Relaxed structures from a DFT study of interstitial H in amorphous InGaZnO4 (cooled at 3 K/ps)

They can include metastable forms and reference structures, such as a clean host or a free molecule. Learned potentials proposed many of the starting structures, and made any amorphous part.

A periodic cell (Ga24HIn24O96Zn24, charge +1), relaxed in HSE06:
169
Lattice="12.7998 0 0 0 12.7998 0 0 0 12.7998" pbc="T T T"
O 7.063 11.366 0.045
In 1.552 2.41 0.112
O 4.14 6.385 0.323
O 6.429 8.673 0.366
O 1.655 11.84 0.372
O 9.637 10.373 0.644
In 9.805 6.47 0.837
O 11.536 12.264 0.771
O 4.655 3.501 0.907
O 1.879 4.634 0.894
Ga 3.475 8.016 0.937
O 11.349 7.715 0.994
O 1.662 8.033 1.081
O 12.564 1.954 1.202
O 11.802 4.807 1.216
O 4.612 10.819 1.188
In 3.366 12.572 1.213
O 9.099 4.549 1.265
Ga 3.68 4.962 1.389
O 5.284 0.57 1.491
O 12.628 9.802 1.531
Ga 0.274 11.548 1.519
Zn 9.53 12.22 1.635
Ga 6.309 11.776 1.718
O 2.463 1.564 1.813
O 6.569 6.154 1.772
In 10.769 3.108 1.932
Ga 5.364 2.294 2.098
Ga 0.541 5.074 2.19
O 7.12 2.912 2.334
Ga 7.574 4.733 2.274
Zn 6.804 8.269 2.335
In 10.566 9.219 2.323
O 8.855 7.885 2.437
O 10.103 1.148 2.485
O 7.752 12.684 2.55
O 4.337 8.183 2.567
Ga 0.762 8.55 2.669
O 6.473 10.386 3.027
O 0.516 6.635 3.137
In 0.884 1.53 3.154
O 3.487 5.194 3.181
In 4.311 10.109 3.348
O 10.054 11.066 3.267
O 0.369 12.137 3.299
O 3.323 11.971 3.436
O 0.646 3.712 3.452
In 8.426 1.742 3.662
O 4.702 2.599 3.766
O 11.994 8.768 3.845
O 2.032 9.444 3.78
O 10.111 3.272 4.041
O 7.806 5.03 4.075
In 4.574 6.682 4.132
In 8.096 11.285 4.099
Zn 2.655 3.689 4.2
Zn 8.435 7.025 4.243
In 11.082 12.669 4.175
Zn 3.995 0.828 4.34
O 6.429 7.705 4.338
O 10.355 6.31 4.436
Ga 11.979 7.029 4.433
Zn 6.168 3.818 4.471
O 12.299 1.38 4.736
O 2.305 1.767 4.752
In 1.708 11.33 4.8
Zn 11.992 3.221 4.884
O 9.062 0.17 5.059
O 7.225 2.421 5.24
O 8.159 9.775 5.44
In 9.487 4.701 5.461
O 5.289 5.188 5.49
Zn 1.76 8.403 5.482
O 4.675 10.102 5.489
O 5.468 0.053 5.552
O 3.353 7.371 5.74
O 0.354 7.089 5.873
In 6.307 8.942 6.016
O 2.152 4.247 6.07
O 11.476 11.622 6.11
O 11.959 4.542 6.229
O 8.426 6.447 6.335
Ga 5.954 1.645 6.353
H 10.548 11.573 6.37
O 2.776 12.357 6.357
Ga 0.804 5.409 6.458
O 1.192 10.035 6.458
Ga 4.47 11.632 6.529
Zn 4.036 4.281 6.658
Zn 6.614 5.881 6.728
O 4.335 2.396 6.825
Zn 8.648 0.547 6.895
In 2.299 1.651 6.852
Zn 12.141 9.694 6.996
Ga 8.918 9.937 7.113
O 10.388 8.937 7.3
O 9.494 4.033 7.508
Ga 3.828 7.286 7.486
O 5.656 7.534 7.463
Zn 9.704 7.141 7.617
O 7.149 1.444 7.708
Zn 11.97 12.775 7.714
O 8.682 11.591 7.775
O 0.552 1.214 7.887
O 7.358 9.355 7.926
O 3.812 5.536 8.144
O 10.141 0.977 8.186
Zn 11.569 4.748 8.167
O 4.944 11.148 8.25
O 0.711 5.602 8.33
O 6.402 4.856 8.375
Zn 1.822 9.926 8.485
Ga 9.905 2.674 8.729
Zn 8.22 4.852 8.824
O 3.051 8.335 8.767
O 0.088 9.04 8.8
O 10.954 6.4 8.906
O 11.437 11.373 8.941
O 2.326 2.807 8.997
Zn 6.793 10.975 8.986
Zn 2.21 4.758 9.074
O 8.471 6.784 9.333
In 6.742 7.94 9.329
O 4.594 0.836 9.392
O 11.474 3.275 9.443
Zn 12.775 7.172 9.396
In 6.634 1.846 9.602
Ga 5.021 5.129 9.596
In 9.575 12.195 9.627
In 0.411 2.209 9.734
Ga 4.024 11.91 9.7
O 2.28 11.368 9.758
O 8.496 3.089 9.902
Ga 11.547 9.772 9.906
O 7.444 12.513 10.029
Ga 3.612 2.162 10.162
O 5.069 3.353 10.2
O 5.445 6.773 10.489
O 3.202 5.373 10.634
Ga 9.935 6.861 10.559
O 6.617 9.592 10.643
In 3.271 7.5 10.673
O 9.731 10.281 10.704
O 11.327 8.087 10.836
O 1.157 7.168 11.168
O 0.209 0.906 11.343
O 4.897 11.646 11.331
Zn 1.116 11.872 11.26
O 0.665 3.717 11.396
O 10.24 0.032 11.511
O 12.433 10.419 11.518
O 10.212 5.332 11.608
Ga 6.503 12.619 11.633
O 6.646 1.637 11.725
O 3.044 1.629 11.768
In 8.787 3.741 11.931
Zn 1.655 5.374 11.859
Zn 11.736 4.22 12.039
O 6.973 4.678 11.959
O 8.644 7.406 12.041
Zn 5.637 3.266 12.117
O 3.79 8.901 12.105
In 8.22 9.485 12.117
Ga 10.775 11.145 12.162
Ga 5.297 10.015 12.284
Ga 11.519 1.066 12.506
In 6.341 6.599 12.537
In 0.001 8.437 12.49
O 10.472 2.657 12.55

A periodic cell (Ga24HIn24O96Zn24, charge +1), relaxed in r2SCAN:
169
Lattice="12.7998 0 0 0 12.7998 0 0 0 12.7998" pbc="T T T"
In 1.567 2.416 0.086
O 7.028 11.34 0.056
O 4.125 6.388 0.305
O 1.652 11.854 0.341
O 6.421 8.668 0.417
O 9.632 10.397 0.631
O 11.526 12.273 0.721
In 9.858 6.428 0.816
O 4.635 3.47 0.911
O 1.868 4.646 0.87
O 11.35 7.736 0.967
Ga 3.472 8.02 0.955
O 11.786 4.867 1.145
O 1.659 8.049 1.068
O 12.569 1.977 1.165
O 4.588 10.803 1.216
O 9.057 4.544 1.252
In 3.339 12.561 1.275
O 5.29 0.565 1.438
Ga 3.673 4.951 1.37
O 12.618 9.814 1.496
Ga 0.262 11.563 1.48
Zn 9.564 12.245 1.645
O 2.48 1.602 1.812
O 6.467 6.125 1.845
Ga 6.284 11.759 1.751
In 10.787 3.151 1.879
Ga 5.337 2.268 2.122
Ga 0.522 5.103 2.154
O 10.016 1.243 2.251
Ga 7.551 4.744 2.297
In 10.554 9.216 2.305
O 7.083 2.928 2.383
O 8.834 7.884 2.415
Zn 6.794 8.343 2.375
O 4.325 8.177 2.592
O 7.735 12.673 2.563
Ga 0.763 8.583 2.658
In 0.853 1.521 3.122
O 0.529 6.66 3.112
O 6.438 10.379 3.08
O 3.493 5.144 3.173
O 0.36 12.154 3.233
O 10.051 11.062 3.26
O 0.617 3.739 3.424
In 4.202 10.108 3.403
O 3.257 11.983 3.454
In 8.492 1.747 3.584
O 4.762 2.508 3.834
O 11.995 8.8 3.842
O 1.994 9.474 3.807
O 10.126 3.286 4.008
O 7.836 5.02 4.101
In 4.678 6.608 4.069
In 8.096 11.312 4.12
Zn 2.624 3.688 4.182
Zn 8.458 7.035 4.223
O 6.484 7.706 4.345
In 11.2 12.467 4.341
Zn 3.937 0.778 4.372
O 10.379 6.332 4.38
Ga 12.007 7.053 4.42
Zn 6.253 3.719 4.501
O 12.241 1.388 4.68
O 2.279 1.8 4.729
Zn 11.991 3.221 4.859
O 9.185 0.199 5.006
In 1.467 11.32 4.975
O 7.342 2.316 5.305
In 9.549 4.724 5.449
O 5.365 5.126 5.47
Zn 1.878 8.33 5.452
O 8.186 9.777 5.452
O 4.62 10.054 5.535
O 5.454 12.763 5.567
O 3.437 7.261 5.709
O 0.392 7.082 5.851
O 12.208 11.521 5.944
In 6.317 8.97 6.01
O 2.158 4.204 6.087
O 11.954 4.547 6.212
Ga 5.943 1.564 6.336
O 8.476 6.482 6.328
Ga 0.822 5.401 6.438
O 2.732 12.402 6.374
Zn 4.071 4.271 6.623
O 1.437 9.847 6.572
Ga 4.383 11.592 6.556
Zn 8.796 1 6.69
Zn 6.67 5.868 6.692
In 2.27 1.714 6.839
O 4.37 2.386 6.827
Zn 12.253 9.735 6.957
Ga 8.966 9.957 7.107
O 10.441 8.989 7.337
O 9.504 4.014 7.496
Ga 3.872 7.268 7.473
O 5.719 7.535 7.451
Zn 9.759 7.171 7.595
O 8.709 11.749 7.553
H 7.756 11.934 7.57
Zn 12.064 12.651 7.565
O 7.14 1.251 7.694
O 0.485 1.248 7.846
O 7.387 9.489 7.992
O 10.149 1.035 8.139
O 3.849 5.511 8.127
Zn 11.596 4.763 8.153
O 0.726 5.607 8.314
O 4.845 11.094 8.289
O 6.436 4.847 8.35
Zn 1.891 9.862 8.517
Ga 9.945 2.706 8.776
Zn 8.251 4.863 8.801
O 3.112 8.286 8.79
O 0.087 9.065 8.805
O 11.313 11.363 8.808
O 2.329 2.809 8.938
O 10.985 6.416 8.888
Zn 2.225 4.768 9.061
Zn 6.554 10.845 9.239
O 8.502 6.787 9.295
In 6.767 7.912 9.309
O 4.587 0.83 9.361
Zn 0 7.194 9.374
O 11.484 3.347 9.503
In 6.63 1.837 9.56
Ga 5.052 5.112 9.584
In 9.549 12.267 9.582
In 0.407 2.198 9.706
Ga 3.953 11.938 9.723
Ga 11.492 9.785 9.842
O 2.23 11.361 9.771
O 8.48 3.084 9.882
O 7.419 12.434 10.005
Ga 3.609 2.176 10.116
O 5.095 3.334 10.174
O 5.471 6.745 10.49
Ga 9.935 6.872 10.548
O 3.216 5.326 10.635
In 3.314 7.461 10.706
O 6.559 9.506 10.702
O 9.676 10.315 10.659
O 11.296 8.117 10.825
O 1.156 7.171 11.14
O 0.205 0.912 11.332
O 4.911 11.634 11.306
Zn 1.078 11.881 11.251
O 0.691 3.718 11.351
O 10.221 0.074 11.465
O 12.392 10.456 11.451
O 10.188 5.33 11.573
O 3.069 1.643 11.73
O 6.685 1.639 11.699
Ga 6.504 12.626 11.656
Zn 1.633 5.384 11.839
In 8.747 3.719 11.935
Zn 11.73 4.219 11.891
O 6.928 4.659 11.97
O 8.618 7.386 12.036
Zn 5.601 3.227 12.116
O 3.778 8.909 12.12
In 8.216 9.47 12.147
Ga 10.74 11.173 12.118
Ga 5.277 10.016 12.332
Ga 11.504 1.091 12.494
O 10.498 2.699 12.463
In 0.002 8.473 12.457
In 6.348 6.594 12.574

A periodic cell (Ga24HIn24O96Zn24, charge +1), relaxed in HSE06:
169
Lattice="12.7998 0 0 0 12.7998 0 0 0 12.7998" pbc="T T T"
In 1.552 2.408 0.092
O 7.022 11.344 0.055
O 4.132 6.384 0.32
O 6.43 8.668 0.406
O 1.648 11.859 0.365
O 9.625 10.399 0.633
O 11.52 12.283 0.734
In 9.826 6.462 0.809
O 4.64 3.469 0.906
O 1.876 4.642 0.875
O 11.337 7.739 0.951
Ga 3.473 8.013 0.961
O 1.662 8.072 1.066
O 12.553 1.982 1.162
O 9.064 4.569 1.243
O 11.794 4.852 1.163
O 4.587 10.807 1.21
In 3.325 12.545 1.317
Ga 3.677 4.946 1.374
O 5.265 0.561 1.48
O 12.612 9.813 1.495
Ga 0.251 11.561 1.49
Zn 9.557 12.266 1.646
Ga 6.277 11.762 1.748
O 2.45 1.583 1.812
O 6.514 6.149 1.817
In 10.764 3.162 1.868
Ga 5.31 2.272 2.133
O 9.91 1.308 2.155
Ga 0.532 5.087 2.16
Ga 7.563 4.753 2.293
In 10.559 9.222 2.293
O 7.042 2.957 2.432
O 8.852 7.891 2.42
Zn 6.801 8.325 2.368
O 4.314 8.178 2.601
O 7.722 12.667 2.578
Ga 0.761 8.586 2.655
In 0.836 1.513 3.122
O 0.519 6.658 3.088
O 6.436 10.379 3.07
O 3.512 5.151 3.172
O 0.365 12.136 3.248
O 10.056 11.069 3.256
O 0.635 3.729 3.425
In 4.22 10.102 3.406
O 3.263 11.958 3.462
In 8.483 1.746 3.584
O 4.702 2.517 3.83
O 11.986 8.788 3.822
O 1.987 9.468 3.812
O 10.11 3.294 3.997
O 7.843 5.03 4.094
In 4.66 6.616 4.09
In 8.1 11.307 4.102
Zn 2.643 3.66 4.179
Zn 8.463 7.026 4.225
Zn 3.914 0.77 4.386
O 10.385 6.331 4.417
Ga 12.011 7.046 4.402
O 6.473 7.699 4.353
In 11.207 12.426 4.373
Zn 6.244 3.712 4.477
O 12.175 1.388 4.603
O 2.238 1.77 4.749
Zn 11.983 3.225 4.835
O 9.19 0.195 4.995
In 1.475 11.301 4.978
O 7.316 2.3 5.287
In 9.541 4.72 5.441
O 5.365 5.119 5.459
Zn 1.873 8.323 5.454
O 8.159 9.805 5.454
O 4.642 10.058 5.529
O 5.435 12.772 5.574
O 3.452 7.283 5.725
O 0.403 7.059 5.82
In 6.316 8.964 6.007
O 12.225 11.532 5.963
O 2.178 4.214 6.072
O 11.975 4.525 6.212
Ga 5.936 1.561 6.341
O 8.478 6.462 6.337
Ga 0.83 5.388 6.426
O 2.73 12.381 6.369
Zn 4.077 4.266 6.624
O 1.429 9.841 6.574
Ga 4.385 11.587 6.551
Zn 8.792 0.973 6.695
Zn 6.66 5.872 6.683
In 2.276 1.691 6.847
O 4.357 2.374 6.824
Zn 12.246 9.738 6.971
Ga 8.951 9.962 7.1
O 10.427 8.995 7.295
O 9.507 3.999 7.477
Ga 3.885 7.27 7.484
O 5.726 7.546 7.457
Zn 9.768 7.178 7.586
O 8.706 11.745 7.563
H 7.759 11.934 7.601
Zn 12.079 12.65 7.597
O 7.136 1.272 7.698
O 0.517 1.233 7.874
O 7.387 9.48 7.987
Zn 11.615 4.766 8.146
O 3.864 5.514 8.125
O 10.134 1.028 8.155
O 0.74 5.62 8.297
O 4.843 11.111 8.286
O 6.442 4.866 8.352
Zn 1.891 9.86 8.523
Ga 9.949 2.707 8.768
Zn 8.261 4.864 8.771
O 3.12 8.284 8.799
O 0.083 9.075 8.814
O 11.309 11.359 8.822
O 2.329 2.817 8.949
O 10.991 6.416 8.882
Zn 2.237 4.775 9.045
Zn 6.544 10.825 9.243
O 8.515 6.79 9.296
In 6.785 7.902 9.308
O 4.586 0.837 9.384
Zn 0.004 7.199 9.374
O 11.503 3.331 9.462
In 6.631 1.838 9.562
Ga 5.061 5.119 9.582
In 9.556 12.261 9.596
In 0.419 2.206 9.72
Ga 3.953 11.943 9.721
O 2.236 11.364 9.781
O 8.488 3.093 9.877
Ga 11.505 9.795 9.867
O 7.432 12.419 9.992
Ga 3.613 2.191 10.122
O 5.1 3.344 10.175
O 5.484 6.747 10.489
Ga 9.948 6.878 10.54
O 3.22 5.352 10.623
In 3.315 7.47 10.705
O 6.584 9.486 10.697
O 9.688 10.318 10.675
O 11.306 8.12 10.82
O 1.163 7.176 11.153
O 0.19 0.917 11.329
O 4.933 11.603 11.278
Zn 1.086 11.89 11.271
O 0.689 3.724 11.363
O 10.223 0.067 11.473
O 12.393 10.454 11.474
O 10.205 5.352 11.577
Ga 6.51 12.604 11.631
O 6.662 1.614 11.676
O 3.035 1.663 11.719
Zn 1.656 5.378 11.838
In 8.776 3.76 11.909
Zn 11.744 4.234 11.947
O 6.95 4.661 11.984
O 8.626 7.4 12.029
Zn 5.629 3.226 12.118
O 3.796 8.89 12.124
In 8.22 9.473 12.143
Ga 10.742 11.175 12.133
Ga 5.282 10.01 12.339
O 10.498 2.714 12.437
Ga 11.493 1.1 12.495
In 0.001 8.464 12.462
In 6.343 6.596 12.565

A periodic cell (Ga24HIn24O96Zn24, charge +1), relaxed in r2SCAN:
169
Lattice="12.7998 0 0 0 12.7998 0 0 0 12.7998" pbc="T T T"
O 7.034 11.37 0.053
In 1.735 2.569 0.215
O 4.121 6.45 0.28
O 6.405 8.694 0.379
O 1.609 11.905 0.354
O 9.624 10.438 0.616
O 11.491 12.315 0.682
In 9.803 6.464 0.832
O 4.536 3.47 0.853
O 1.888 4.706 0.894
Ga 3.47 8.08 0.948
O 11.335 7.733 0.984
O 1.652 8.095 1.083
O 12.68 2.03 1.217
O 11.802 4.854 1.2
O 4.575 10.803 1.209
O 9.063 4.544 1.257
In 3.324 12.54 1.289
Ga 3.718 5.034 1.373
O 5.26 0.574 1.457
O 12.579 9.836 1.499
Ga 0.231 11.577 1.493
Ga 6.272 11.776 1.737
Zn 9.537 12.258 1.67
O 6.449 6.115 1.79
O 2.54 1.606 1.884
In 10.755 3.191 1.958
Ga 5.271 2.293 2.101
Ga 0.538 5.115 2.207
O 10.032 1.249 2.302
O 7.033 2.927 2.327
Ga 7.525 4.734 2.269
In 10.531 9.223 2.314
O 8.805 7.895 2.389
Zn 6.75 8.355 2.354
O 4.325 8.201 2.588
O 7.728 12.683 2.558
Ga 0.742 8.604 2.674
O 0.518 6.683 3.135
O 6.429 10.388 3.054
In 0.882 1.523 3.182
O 3.497 5.191 3.168
O 10.048 11.079 3.249
O 0.338 12.177 3.233
In 4.204 10.123 3.42
O 0.649 3.741 3.455
O 3.248 11.991 3.471
In 8.448 1.744 3.611
O 4.659 2.596 3.793
O 11.971 8.809 3.845
O 1.975 9.492 3.822
O 10.103 3.286 4.042
O 7.808 5.033 4.067
In 4.638 6.648 4.109
In 8.074 11.295 4.113
Zn 2.681 3.676 4.195
Zn 8.431 7.037 4.213
O 6.466 7.706 4.32
Zn 3.945 0.803 4.375
O 10.348 6.331 4.368
Ga 11.973 7.064 4.437
In 11.166 12.494 4.358
Zn 6.186 3.776 4.464
O 12.227 1.402 4.695
O 2.276 1.779 4.783
Zn 11.986 3.226 4.897
O 9.131 0.167 5.02
In 1.454 11.334 4.998
O 7.236 2.36 5.212
O 8.224 9.714 5.379
In 9.506 4.726 5.458
O 5.335 5.155 5.493
Zn 1.83 8.342 5.466
O 4.674 10.058 5.528
O 5.447 0.016 5.556
O 3.393 7.286 5.728
O 0.355 7.093 5.868
O 12.196 11.548 5.945
In 6.351 8.93 6.021
O 2.159 4.242 6.068
O 11.937 4.568 6.213
Ga 5.95 1.613 6.344
O 8.449 6.457 6.337
Ga 0.808 5.408 6.439
O 2.745 12.369 6.403
Ga 4.421 11.601 6.536
Zn 4.05 4.274 6.64
O 1.407 9.859 6.587
Zn 6.649 5.846 6.739
Zn 8.665 0.611 6.811
O 4.352 2.394 6.833
In 2.29 1.67 6.886
Zn 12.234 9.751 6.981
Ga 8.989 9.97 7.041
O 10.452 8.964 7.29
O 9.514 4.018 7.509
Ga 3.852 7.267 7.485
O 5.688 7.505 7.46
Zn 9.722 7.181 7.611
O 8.514 11.614 7.643
Zn 12.04 12.679 7.569
O 7.171 1.454 7.69
O 0.514 1.225 7.892
O 7.442 9.324 7.91
O 10.162 0.947 8.114
O 3.843 5.509 8.146
Zn 11.556 4.749 8.16
O 0.711 5.585 8.32
O 4.926 11.115 8.257
O 6.431 4.803 8.382
Zn 1.895 9.866 8.52
Ga 9.936 2.636 8.713
Zn 8.255 4.837 8.82
O 3.103 8.285 8.805
O 0.116 9.028 8.822
O 11.366 11.315 8.808
O 10.973 6.417 8.9
Zn 6.772 10.959 8.928
O 2.345 2.818 8.959
Zn 2.226 4.771 9.058
O 8.48 6.762 9.321
In 6.753 7.939 9.322
O 4.608 0.834 9.384
Zn 0 7.166 9.364
In 9.477 12.113 9.438
O 11.472 3.293 9.466
In 6.644 1.858 9.587
Ga 5.046 5.105 9.597
In 0.432 2.225 9.736
Ga 4.024 11.909 9.7
O 2.287 11.35 9.765
O 8.524 3.06 9.896
Ga 11.54 9.759 9.851
O 7.423 12.498 10.025
Ga 3.61 2.158 10.145
O 5.072 3.337 10.229
O 5.464 6.749 10.495
Ga 9.93 6.861 10.548
O 6.592 9.603 10.627
O 3.195 5.33 10.65
In 3.307 7.464 10.719
O 9.694 10.327 10.692
H 11.325 0.226 10.794
O 11.279 8.123 10.846
O 10.427 0.073 11.204
O 0.037 0.801 11.213
O 1.139 7.168 11.154
Zn 1.155 11.891 11.243
O 4.872 11.675 11.349
O 0.681 3.687 11.425
O 12.423 10.446 11.465
O 10.208 5.336 11.608
Ga 6.48 12.633 11.64
O 2.893 1.559 11.673
O 6.686 1.651 11.735
Zn 1.611 5.393 11.834
In 8.79 3.708 11.928
Zn 11.748 4.245 11.995
O 6.978 4.674 11.964
O 8.604 7.405 12.035
Zn 5.662 3.266 12.146
O 3.757 8.949 12.098
In 8.191 9.503 12.117
Ga 10.778 11.133 12.118
Ga 5.272 10.041 12.288
O 10.527 2.665 12.529
In 6.371 6.618 12.538
In 12.792 8.457 12.473
Ga 11.673 1.193 12.667

A periodic cell (Ga24HIn24O96Zn24, charge +1), relaxed in HSE06:
169
Lattice="12.7998 0 0 0 12.7998 0 0 0 12.7998" pbc="T T T"
O 7.026 11.372 0.056
In 1.711 2.559 0.217
O 4.13 6.438 0.302
O 6.411 8.697 0.364
O 1.61 11.911 0.376
O 9.617 10.44 0.614
O 11.485 12.324 0.69
In 9.768 6.502 0.822
O 4.557 3.471 0.86
O 1.894 4.69 0.898
O 11.321 7.736 0.966
Ga 3.468 8.065 0.956
O 1.653 8.111 1.081
O 12.667 2.03 1.215
O 9.071 4.573 1.249
O 11.81 4.834 1.216
O 4.571 10.807 1.21
In 3.312 12.529 1.333
Ga 3.716 5.018 1.378
O 5.242 0.569 1.494
O 12.575 9.836 1.495
Ga 0.222 11.577 1.499
Ga 6.267 11.777 1.738
Zn 9.532 12.277 1.671
O 6.51 6.152 1.766
O 2.511 1.593 1.881
In 10.724 3.205 1.949
Ga 5.262 2.292 2.113
O 9.949 1.305 2.23
Ga 0.543 5.098 2.21
Ga 7.538 4.746 2.265
Zn 6.76 8.335 2.346
In 10.538 9.231 2.298
O 7.01 2.954 2.367
O 8.825 7.906 2.396
O 4.313 8.202 2.598
O 7.718 12.677 2.571
Ga 0.741 8.605 2.67
O 6.429 10.387 3.046
O 0.509 6.678 3.112
In 0.867 1.514 3.18
O 3.519 5.195 3.167
O 10.057 11.087 3.242
O 0.344 12.162 3.243
In 4.221 10.116 3.423
O 0.664 3.732 3.456
O 3.255 11.969 3.479
In 8.444 1.74 3.617
O 4.629 2.588 3.795
O 11.962 8.796 3.821
O 1.965 9.487 3.826
O 10.089 3.296 4.034
O 7.815 5.038 4.062
In 4.625 6.654 4.127
In 8.082 11.289 4.095
Zn 2.678 3.663 4.195
Zn 8.436 7.028 4.213
O 6.457 7.699 4.328
Zn 3.924 0.796 4.39
Zn 6.186 3.766 4.448
O 10.354 6.329 4.396
Ga 11.976 7.059 4.419
In 11.172 12.458 4.387
O 12.171 1.401 4.625
O 2.242 1.758 4.798
Zn 11.978 3.228 4.876
O 9.134 0.157 5.016
In 1.457 11.314 5
O 7.221 2.342 5.206
O 8.202 9.74 5.38
In 9.503 4.725 5.455
O 5.335 5.146 5.481
Zn 1.825 8.337 5.469
O 4.693 10.062 5.521
O 5.43 0.02 5.566
O 3.408 7.307 5.74
O 0.362 7.074 5.84
In 6.35 8.927 6.015
O 12.212 11.561 5.96
O 2.173 4.262 6.055
O 11.955 4.547 6.215
Ga 5.941 1.608 6.349
O 8.453 6.438 6.344
Ga 0.809 5.402 6.432
O 2.744 12.351 6.392
Ga 4.422 11.594 6.533
Zn 4.053 4.268 6.64
O 1.4 9.855 6.589
Zn 6.64 5.851 6.729
Zn 8.658 0.594 6.818
O 4.336 2.381 6.83
In 2.294 1.642 6.89
Zn 12.227 9.761 7.001
Ga 8.975 9.97 7.036
O 10.44 8.97 7.26
O 9.52 4.008 7.495
Ga 3.864 7.268 7.493
O 5.693 7.513 7.462
Zn 9.73 7.187 7.605
Zn 12.046 12.686 7.594
O 7.159 1.458 7.695
O 8.524 11.605 7.661
O 0.542 1.213 7.915
O 7.435 9.317 7.895
O 10.151 0.944 8.123
O 3.856 5.512 8.144
Zn 11.571 4.748 8.157
O 0.722 5.598 8.309
O 4.925 11.131 8.255
O 6.436 4.822 8.382
Zn 1.895 9.863 8.525
Ga 9.939 2.636 8.708
Zn 8.263 4.838 8.795
O 3.111 8.282 8.81
O 0.113 9.037 8.831
O 11.366 11.31 8.818
O 10.976 6.414 8.898
Zn 6.771 10.947 8.933
O 2.342 2.825 8.967
Zn 2.236 4.776 9.044
O 8.49 6.768 9.321
In 6.768 7.933 9.316
O 4.606 0.838 9.409
O 11.489 3.275 9.434
Zn 0 7.171 9.365
In 9.485 12.107 9.445
In 6.648 1.848 9.592
Ga 5.055 5.113 9.594
In 0.442 2.229 9.748
Ga 4.024 11.911 9.701
O 2.291 11.352 9.776
O 8.529 3.064 9.893
Ga 11.551 9.769 9.872
O 7.436 12.492 10.023
Ga 3.614 2.174 10.146
O 5.078 3.347 10.226
O 5.476 6.753 10.493
Ga 9.941 6.867 10.54
O 3.201 5.357 10.638
O 6.622 9.591 10.612
In 3.306 7.472 10.715
O 9.703 10.332 10.701
H 11.328 0.226 10.804
O 11.286 8.125 10.84
O 10.434 0.066 11.207
O 0.028 0.811 11.218
O 1.145 7.172 11.167
O 4.889 11.646 11.331
Zn 1.161 11.899 11.261
O 0.676 3.698 11.43
O 12.422 10.444 11.485
O 10.217 5.355 11.609
Ga 6.482 12.615 11.624
O 2.868 1.593 11.662
O 6.661 1.629 11.718
Zn 1.634 5.388 11.833
In 8.812 3.745 11.904
Zn 11.752 4.255 12.034
O 6.993 4.674 11.981
O 8.605 7.42 12.027
Zn 5.678 3.263 12.144
O 3.772 8.925 12.107
In 8.191 9.511 12.107
Ga 10.777 11.135 12.128
Ga 5.269 10.038 12.306
O 10.522 2.678 12.509
In 6.368 6.622 12.526
In 12.79 8.448 12.475
Ga 11.659 1.202 12.668
